Relaxed structures from a DFT study of these cases:
- solid Sn(C7H15N2O)2 (C7H15N2O has SMILES CN(C)C([O-])=NC(C)(C)C); molecular crystal, 2 formula units per primitive cell
- gaseous Sn(C7H15N2O)2 (C7H15N2O has SMILES CN(C)C([O-])=NC(C)(C)C); 2 formula units per primitive cell

They can include metastable forms, forms that only their symmetry keeps from distorting, and reference structures, such as a clean host or a free molecule. Many lattices were held, and may come from another functional.

The crystal (Sn(C7H15N2O)2), relaxed in rev-vdW-DF2 with the lattice free:
{"group": "P-1", "cell": {"a": 8.746, "b": 9.428, "c": 11.765, "alpha": 79.16, "beta": 85.52, "gamma": 69.98}, "sites": [["C", "2i", 0.1412, 0.2298, 0.6723], ["C", "2i", 0.1514, 0.186, 0.473], ["C", "2i", 0.1519, 0.3787, 0.1688], ["C", "2i", 0.1846, 0.8294, 0.7015], ["C", "2i", 0.2281, 0.3979, 0.5147], ["C", "2i", 0.2435, 0.9556, 0.2099], ["C", "2i", 0.2636, 0.9411, 0.7298], ["C", "2i", 0.2689, 0.4985, 0.001], ["C", "2i", 0.294, 0.5564, 0.1888], ["C", "2i", 0.3256, 0.7341, 0.3743], ["C", "2i", 0.3293, 0.7826, 0.242], ["C", "2i", 0.3319, 0.8821, 0.8532], ["C", "2i", 0.4093, 0.9375, 0.6469], ["C", "2i", 0.4944, 0.2569, 0.8039], ["H", "2i", 0.0484, 0.271, 0.4217], ["H", "2i", 0.0757, 0.3545, 0.1098], ["H", "2i", 0.085, 0.3983, 0.2504], ["H", "2i", 0.0902, 0.8164, 0.7663], ["H", "2i", 0.1142, 0.0885, 0.5146], ["H", "2i", 0.1172, 0.9873, 0.2427], ["H", "2i", 0.1232, 0.4861, 0.4676], ["H", "2i", 0.1279, 0.8696, 0.6157], ["H", "2i", 0.1894, 0.4745, 0.9445], ["H", "2i", 0.1987, 0.7615, 0.4064], ["H", "2i", 0.2332, 0.8799, 0.9173], ["H", "2i", 0.2424, 0.9927, 0.1151], ["H", "2i", 0.2544, 0.1467, 0.4133], ["H", "2i", 0.2588, 0.4431, 0.586], ["H", "2i", 0.2648, 0.2792, 0.1849], ["H", "2i", 0.2779, 0.7156, 0.7013], ["H", "2i", 0.2928, 0.6038, 0.9601], ["H", "2i", 0.3069, 0.0178, 0.2478], ["H", "2i", 0.3313, 0.3734, 0.4529], ["H", "2i", 0.3778, 0.9566, 0.5555], ["H", "2i", 0.3853, 0.4022, 0.0101], ["H", "2i", 0.3859, 0.7954, 0.4165], ["H", "2i", 0.3892, 0.6103, 0.3991], ["H", "2i", 0.3939, 0.9567, 0.8763], ["H", "2i", 0.4198, 0.7651, 0.8582], ["H", "2i", 0.4287, 0.3809, 0.7851], ["H", "2i", 0.4294, 0.1986, 0.7631], ["H", "2i", 0.4633, 0.0235, 0.6581], ["H", "2i", 0.4929, 0.2171, 0.8982], ["H", "2i", 0.4988, 0.1775, 0.3329], ["N", "2i", 0.1408, 0.0953, 0.7323], ["N", "2i", 0.1882, 0.5176, 0.1148], ["N", "2i", 0.1944, 0.2563, 0.5602], ["N", "2i", 0.2391, 0.7077, 0.186], ["O", "2i", 0.0798, 0.3482, 0.7258], ["O", "2i", 0.4124, 0.4542, 0.2388], ["Sn", "2i", 0.0088, 0.2168, 0.8865]]}

A free molecule (14 C, 30 H, 4 N, 2 O and 1 Sn atoms), relaxed in rev-vdW-DF2:
51
pbc="F F F"
H -0.405 2.536 -3.079
H 1.07 2.318 -4.075
H 1.19 2.996 -2.421
H 0.262 -1.059 -2.843
H 1.103 -0.326 -4.244
H -0.573 0.15 -3.844
H 2.877 -0.686 -2.909
H 4.155 -1.543 -2.023
H 3.76 0.145 -1.604
H 0.957 -3.016 -0.611
H 2.499 -3.44 -1.398
H 1.243 -2.599 -2.319
H 3.62 -0.703 0.784
H 3.887 -2.386 0.251
H 2.449 -1.976 1.221
H -2.958 -0.532 -0.376
H -2.7 -2.299 -0.274
H -1.342 -1.224 -0.721
H 0.091 -2.112 1.171
H -0.55 -2.136 2.842
H -1.221 -3.237 1.607
H -2.817 -1.188 3.347
H -3.499 -2.349 2.176
H -3.873 -0.605 2.028
H -2.18 3.034 3.638
H -0.429 3.427 3.706
H -0.978 1.742 3.964
H -2.28 4.024 1.376
H -1.165 3.403 0.111
H -0.518 4.382 1.461
O -3.109 1.508 1.257
O 0.509 1.764 -0.448
C 0.92 0.747 -1.17
C -1.932 1.287 1.556
N 0.878 0.921 -2.535
N 1.31 -0.329 -0.496
N -1.223 0.151 1.614
C 0.667 2.269 -3.051
C 0.403 -0.137 -3.412
C 3.331 -0.82 -1.919
C 1.714 -2.669 -1.329
C 3.12 -1.616 0.426
C -2.24 -1.314 -0.091
C -0.82 -2.226 1.777
C -3.093 -1.331 2.289
C 2.332 -1.334 -0.869
C -1.856 -1.165 1.391
C -1.165 2.668 3.401
C -1.269 3.629 1.178
N -1.022 2.406 1.957
Sn 0.866 0.852 1.531
